Relaxed surfaces of LaSi2 (P4332)

Miller indices refer to the conventional cell with roughly a = 6.4 Å. A slab's termination, or an adsorbate's site, needn't be the most stable one. Unless it was free, the lattice is the bulk crystal's, which may come from another functional.

A (110) slab (12 La and 24 Si atoms), relaxed in r2SCAN:
36
Lattice="6.4374 0 0 0 9.1038 0 0 0 28.4266" pbc="T T F"
Si 2.749 0.018 7.919
Si 2.079 2.258 7.919
La 5.633 1.138 8.319
Si 3.823 3.805 8.469
Si 1.005 7.574 8.469
La 0.788 4.538 9.383
La 4.04 6.842 9.383
La 2.414 1.138 10.789
Si 4.312 3.863 10.78
Si 0.516 7.517 10.78
Si 5.942 2.278 11.415
Si 5.323 9.102 11.415
Si 2.638 4.525 12.339
Si 2.19 6.855 12.339
La 5.633 5.69 13.003
Si 1.069 2.931 13.079
Si 3.759 8.449 13.079
La 4.023 2.358 14.213
La 0.805 9.022 14.213
Si 0.541 2.931 15.348
Si 4.287 8.449 15.348
La 2.414 5.69 15.423
Si 5.408 4.525 16.088
Si 5.857 6.855 16.088
Si 2.105 2.278 17.012
Si 2.723 9.102 17.012
La 5.633 1.138 17.638
Si 3.735 3.863 17.647
Si 1.093 7.517 17.647
La 0.821 4.538 19.044
La 4.007 6.842 19.044
Si 4.224 3.805 19.958
Si 0.604 7.574 19.958
La 2.414 1.138 20.107
Si 5.298 0.018 20.507
Si 5.967 2.258 20.507

A (110) slab (12 La and 24 Si atoms), relaxed in r2SCAN with the first 14 atoms held:
36
Lattice="6.4374 0 0 0 9.1038 0 0 0 29.2957" pbc="T T F"
La 0.805 0 12.372
La 4.023 2.276 12.372
Si 0.497 2.979 13.51
La 2.414 5.69 13.51
Si 4.331 8.4 13.51
Si 5.325 4.552 14.213
Si 5.94 6.828 14.213
Si 2.721 0 15.082
Si 2.107 2.276 15.082
La 5.633 1.138 15.786
Si 3.716 3.849 15.786
Si 1.112 7.531 15.786
La 0.805 4.552 16.924
La 4.023 6.828 16.924
La 3.834 7.015 8.338
Si 4.16 4.068 8.771
Si 0.531 7.837 8.907
La 2.353 1.485 9.063
Si 5.876 2.629 9.49
Si 5.32 0.325 9.607
Si 2.728 4.659 10.6
Si 1.986 6.954 10.605
Si 1.048 3.054 11.246
La 5.711 5.634 11.17
Si 3.761 8.464 11.181
Si 4.267 3.773 18.049
La 2.492 1.194 18.126
Si 0.542 7.467 18.115
Si 5.947 2.169 18.696
Si 5.205 8.977 18.69
Si 2.101 6.503 19.688
Si 2.658 4.199 19.806
La 5.572 5.343 20.232
Si 3.75 8.095 20.389
Si 0.941 2.76 20.525
La 0.615 8.916 20.957

A (210) slab (16 La and 32 Si atoms), relaxed in r2SCAN with the first 22 atoms held:
48
Lattice="6.4374 0 0 0 14.3944 0 0 0 26.7107" pbc="T T F"
Si 2.721 1.662 11.249
Si 1.112 14.342 11.419
La 2.414 7.557 11.556
La 0.805 11.156 11.556
Si 5.325 6.255 11.863
Si 2.107 3.821 11.968
La 5.633 2.519 12.276
La 4.023 13.315 12.276
Si 4.331 10.128 12.413
Si 5.94 8.414 12.583
Si 3.716 5.09 13.133
Si 0.497 13.622 13.578
Si 2.721 10.299 14.127
Si 1.112 8.584 14.297
La 2.414 1.799 14.435
La 0.805 5.398 14.435
Si 5.325 0.497 14.742
Si 2.107 12.458 14.847
La 4.023 7.557 15.155
La 5.633 11.156 15.155
Si 4.331 4.371 15.292
Si 5.94 2.656 15.462
Si 0.663 10.902 7.822
Si 2.785 7.476 8.442
Si 1.042 5.831 8.585
La 2.5 13.176 8.72
Si 5.425 12.131 8.946
La 1.037 2.626 9.031
La 5.639 8.485 9.118
Si 2.134 9.629 9.205
Si 4.211 1.679 9.337
La 4.187 4.951 9.31
Si 5.931 14.378 9.595
Si 3.833 10.903 10.27
Si 0.563 5.082 10.776
Si 3.781 13.63 15.935
Si 0.614 7.81 16.44
Si 2.712 4.335 17.115
Si 0.993 2.639 17.373
La 0.968 13.761 17.401
Si 5.353 9.084 17.505
La 2.421 10.228 17.593
La 4.255 1.692 17.68
Si 2.207 6.582 17.764
La 5.719 5.536 17.991
Si 4.26 12.882 18.126
Si 6.004 11.237 18.269
Si 3.881 7.811 18.889

A (100) slab (8 La and 16 Si atoms), relaxed in r2SCAN:
24
Lattice="6.4374 0 0 0 6.4374 0 0 0 27.52" pbc="T T F"
Si 4.282 1.153 7.772
La 5.856 3.719 8.253
Si 2.766 2.872 8.478
Si 6.024 0.499 9.238
La 2.538 5.76 9.543
Si 1.205 2.111 10.132
Si 5.365 5.389 10.966
La 4.141 2.37 11.261
Si 0.53 3.786 11.655
Si 3.704 5.885 12.568
La 0.878 0.789 12.97
Si 2.147 4.282 13.319
Si 4.29 1.063 14.201
La 5.559 4.008 14.55
Si 2.733 2.667 14.952
Si 5.907 0.568 15.865
La 2.297 5.589 16.259
Si 1.073 2.17 16.554
Si 5.232 5.33 17.388
La 3.899 2.541 17.977
Si 0.413 3.718 18.282
Si 3.672 6.09 19.042
La 0.581 0.5 19.267
Si 2.156 4.371 19.748

A (520) slab (36 La and 72 Si atoms), relaxed in r2SCAN with the first 40 atoms held:
108
Lattice="6.4374 0 0 0 34.6663 0 0 0 27.6374" pbc="T T F"
Si 2.721 0.875 11.678
Si 1.112 33.819 11.705
Si 4.331 29.537 12.346
Si 5.94 27.815 12.373
La 2.414 6.724 12.474
La 4.023 32.724 12.474
Si 2.107 2.967 12.574
Si 0.497 18.577 12.602
Si 3.716 24.457 12.645
Si 5.325 5.401 12.672
La 5.633 1.644 12.773
La 0.805 10.31 12.773
Si 1.112 13.497 12.9
Si 2.721 15.219 12.873
Si 4.331 9.215 13.542
Si 5.94 7.493 13.569
La 4.023 12.402 13.669
La 2.414 21.069 13.669
Si 3.716 4.135 13.84
Si 2.107 17.311 13.77
Si 0.497 32.922 13.797
Si 5.325 19.746 13.868
La 5.633 15.988 13.968
La 0.805 24.655 13.968
Si 1.112 27.842 14.096
Si 2.721 29.564 14.069
Si 4.331 23.56 14.737
Si 5.94 21.838 14.764
La 2.414 0.747 14.865
La 4.023 26.747 14.865
Si 0.497 12.6 14.992
Si 3.716 18.48 15.036
Si 2.107 31.656 14.965
Si 5.325 34.09 15.063
La 0.805 4.333 15.164
La 5.633 30.333 15.164
Si 1.112 7.52 15.291
Si 2.721 9.243 15.264
Si 4.331 3.238 15.932
Si 5.94 1.516 15.959
Si 0.66 30.645 7.841
Si 0.952 25.649 8.197
Si 2.753 27.188 8.199
La 5.563 28.139 8.914
La 2.478 32.862 8.905
Si 0.669 10.347 9.009
La 3.767 24.478 8.965
Si 5.41 31.815 9.008
Si 2.133 29.28 9.142
Si 1.039 5.233 9.361
Si 2.785 6.882 9.361
La 1.029 2.007 9.548
Si 4.215 1.029 9.777
Si 5.94 33.984 9.879
La 4.18 4.298 10.025
La 5.64 7.836 10.1
La 2.509 12.524 10.118
Si 5.424 11.459 10.232
Si 0.454 24.461 10.151
Si 2.133 8.967 10.292
Si 3.828 30.509 10.277
Si 1.056 19.483 10.472
Si 2.787 21.201 10.489
La 1.025 16.28 10.694
Si 4.184 15.342 10.958
Si 5.916 13.633 11.09
La 2.28 26.979 11.249
La 4.096 18.534 11.31
Si 2.101 23.26 11.423
Si 5.326 25.735 11.426
Si 0.557 4.319 11.487
Si 3.832 10.139 11.466
La 5.717 21.917 11.536
La 0.737 30.63 11.495
La 3.956 6.427 16.143
La 2.499 15.14 16.101
Si 2.107 11.322 16.212
Si 5.32 13.797 16.214
Si 0.613 26.918 16.172
Si 3.776 32.739 16.15
La 0.877 18.523 16.328
La 5.498 10.078 16.388
Si 2.697 23.424 16.547
Si 0.965 21.715 16.68
La 4.244 20.777 16.943
Si 6.005 15.856 17.148
Si 4.275 17.574 17.165
Si 5.351 28.09 17.345
Si 0.609 6.548 17.36
Si 2.205 25.598 17.405
Si 3.673 12.596 17.487
La 5.728 24.533 17.519
La 2.421 29.221 17.538
La 0.961 32.759 17.613
Si 2.722 3.073 17.759
Si 0.996 1.361 17.861
La 4.248 0.384 18.089
Si 6.003 30.175 18.276
Si 4.258 31.825 18.276
Si 5.351 7.778 18.495
Si 2.192 5.242 18.629
Si 3.887 26.711 18.629
La 5.697 4.195 18.732
La 2.344 8.918 18.723
La 0.549 12.579 18.673
Si 5.972 9.869 19.439
Si 4.171 11.408 19.44
Si 3.879 6.412 19.797

A (310) slab (24 La and 48 Si atoms), relaxed in r2SCAN with the first 28 atoms held:
72
Lattice="6.4374 0 0 0 20.3568 0 0 0 27.8541" pbc="T T F"
Si 2.107 2.35 11.771
La 5.633 1.018 11.891
La 2.414 6.107 11.891
Si 5.325 4.775 12.012
La 0.805 9.669 12.4
Si 1.112 12.843 12.715
Si 0.497 17.932 12.715
Si 2.721 14.564 12.789
Si 5.94 6.81 13.029
Si 3.716 3.442 13.104
Si 4.331 8.531 13.104
La 4.023 11.705 13.418
Si 2.107 16.6 13.807
La 2.414 0 13.927
La 5.633 15.268 13.927
Si 5.325 19.024 14.047
La 0.805 3.562 14.436
Si 1.112 6.736 14.751
Si 2.721 8.457 14.825
Si 0.497 11.825 14.751
Si 5.94 0.703 15.065
Si 4.331 2.424 15.139
Si 3.716 17.692 15.139
La 4.023 5.598 15.454
Si 2.107 10.493 15.842
La 5.633 9.161 15.963
La 2.414 14.25 15.963
Si 5.325 12.917 16.083
La 2.595 18.317 8.11
Si 5.451 17.03 8.176
Si 0.724 9.913 8.597
La 1.047 1.557 8.746
Si 1.045 4.793 8.7
Si 4.165 0.703 8.834
Si 2.793 6.442 8.798
Si 5.802 19.268 8.86
Si 3.666 15.665 9.054
La 4.21 3.863 9.273
La 5.642 7.386 9.599
La 2.587 12.108 9.727
Si 2.132 8.458 9.841
Si 5.412 10.864 9.838
La 0.823 15.703 10.351
Si 1.018 18.995 10.636
Si 2.802 0.232 10.787
Si 0.558 3.762 10.773
Si 6 12.9 10.891
Si 3.799 9.583 11.083
Si 4.34 14.623 11.084
La 4.129 17.754 11.387
La 0.91 17.87 16.467
Si 1.122 0.644 16.77
Si 0.58 5.685 16.771
Si 2.782 2.368 16.963
Si 3.777 11.506 17.081
Si 6.021 15.036 17.067
Si 4.236 16.63 17.218
La 4.042 19.921 17.503
Si 2.193 4.403 18.016
Si 5.351 6.81 18.013
La 5.805 3.16 18.127
La 2.424 7.882 18.255
La 0.991 11.405 18.581
Si 0.447 19.959 18.8
Si 0.947 14.565 19.02
Si 2.583 16.356 18.994
Si 6.011 8.826 19.056
La 4.266 13.71 19.108
Si 4.264 10.474 19.154
Si 3.943 5.355 19.257
La 5.814 17.307 19.744
Si 2.232 18.594 19.678
